Relaxed surfaces of Hf2AlN (P63/mmc)

Miller indices refer to the conventional cell with roughly a = 3.2 Å, c = 14.1 Å. A slab's termination, or an adsorbate's site, needn't be the most stable one. Unless it was free, the lattice is the bulk crystal's, which may come from another functional.

A (10-10) slab (6 Al, 12 Hf and 6 N atoms), relaxed in r2SCAN:
24
Lattice="3.1841 0 0 0 14.2381 0 0 0 24.1917" pbc="T T F"
Al 1.592 10.679 7.824
Hf 0 8.362 8.552
Hf 0 12.995 8.552
N 1.592 0.092 9.248
N 1.592 7.027 9.248
Hf 0 1.221 10.291
Hf 0 5.898 10.291
Al 0 10.679 10.318
Al 1.592 3.56 11.226
Hf 1.592 8.413 11.168
Hf 1.592 12.944 11.168
N 0 0 12.096
N 0 7.119 12.096
Hf 1.592 1.294 13.024
Hf 1.592 5.825 13.024
Al 1.592 10.679 12.966
Al 0 3.56 13.873
Hf 0 8.34 13.901
Hf 0 13.017 13.901
N 1.592 7.211 14.943
N 1.592 14.146 14.943
Hf 0 1.243 15.64
Hf 0 5.876 15.64
Al 1.592 3.56 16.367

A (10-10) slab with H added as an adsorbate (12 Al, 1 H, 24 Hf and 12 N atoms), relaxed in r2SCAN with the first 32 atoms held:
49
Lattice="6.3682 0 0 0 14.2381 0 0 0 24.1917" pbc="T T F"
Al 1.592 10.679 6.574
Al 4.776 10.679 6.574
Hf 0 8.362 7.302
Hf 3.184 8.362 7.302
Hf 0 12.995 7.302
Hf 3.184 12.995 7.302
N 1.592 0.092 7.998
N 4.776 0.092 7.998
N 1.592 7.027 7.998
N 4.776 7.027 7.998
Hf 0 1.221 9.041
Hf 3.184 1.221 9.041
Hf 0 5.898 9.041
Hf 3.184 5.898 9.041
Al 0 10.679 9.068
Al 3.184 10.679 9.068
Hf 1.592 8.413 9.918
Hf 4.776 8.413 9.918
Hf 1.592 12.944 9.918
Hf 4.776 12.944 9.918
Al 1.592 3.56 9.976
Al 4.776 3.56 9.976
N 0 0 10.846
N 3.184 0 10.846
N 0 7.119 10.846
N 3.184 7.119 10.846
Al 1.592 10.679 11.716
Al 4.776 10.679 11.716
Hf 1.592 1.294 11.774
Hf 4.776 1.294 11.774
Hf 1.592 5.825 11.774
Hf 4.776 5.825 11.774
Al 3.198 3.551 12.599
Al 6.354 3.551 12.599
Hf 0.001 13.013 12.648
Hf 3.183 13.013 12.648
Hf 0 8.347 12.651
Hf 3.184 8.347 12.651
N 1.592 7.225 13.696
N 4.776 7.227 13.692
N 1.592 14.122 13.675
N 4.776 14.152 13.673
Hf 0.002 1.227 14.389
Hf 3.182 1.227 14.389
Hf 3.194 5.89 14.383
Hf 6.358 5.89 14.383
Al 1.592 3.65 14.931
Al 4.776 3.558 15.137
H 1.593 1.87 15.595

A (10-10) slab with N added as an adsorbate (12 Al, 24 Hf and 13 N atoms), relaxed in r2SCAN with the first 32 atoms held:
49
Lattice="6.3682 0 0 0 14.2381 0 0 0 24.1917" pbc="T T F"
Al 1.592 10.679 6.574
Al 4.776 10.679 6.574
Hf 0 8.362 7.302
Hf 3.184 8.362 7.302
Hf 0 12.995 7.302
Hf 3.184 12.995 7.302
N 1.592 0.092 7.998
N 4.776 0.092 7.998
N 1.592 7.027 7.998
N 4.776 7.027 7.998
Hf 0 1.221 9.041
Hf 3.184 1.221 9.041
Hf 0 5.898 9.041
Hf 3.184 5.898 9.041
Al 0 10.679 9.068
Al 3.184 10.679 9.068
Hf 1.592 8.413 9.918
Hf 4.776 8.413 9.918
Hf 1.592 12.944 9.918
Hf 4.776 12.944 9.918
Al 1.592 3.56 9.976
Al 4.776 3.56 9.976
N 0 0 10.846
N 3.184 0 10.846
N 0 7.119 10.846
N 3.184 7.119 10.846
Al 1.592 10.679 11.716
Al 4.776 10.679 11.716
Hf 1.592 1.294 11.774
Hf 4.776 1.294 11.774
Hf 1.592 5.825 11.774
Hf 4.776 5.825 11.774
Al 3.128 3.555 12.65
Hf 3.185 8.359 12.646
Hf 6.367 8.359 12.646
Hf 3.192 13.012 12.642
Hf 6.36 13.012 12.641
Al 0.056 3.555 12.65
N 1.592 14.148 13.598
N 1.592 7.227 13.671
N 4.776 7.232 13.684
N 4.776 14.136 13.668
Hf 0.001 5.902 14.381
Hf 3.183 5.902 14.381
Hf 0.065 1.266 14.494
Hf 3.119 1.266 14.494
Al 4.776 3.603 14.963
Al 1.592 3.695 15.316
N 1.592 1.893 15.702
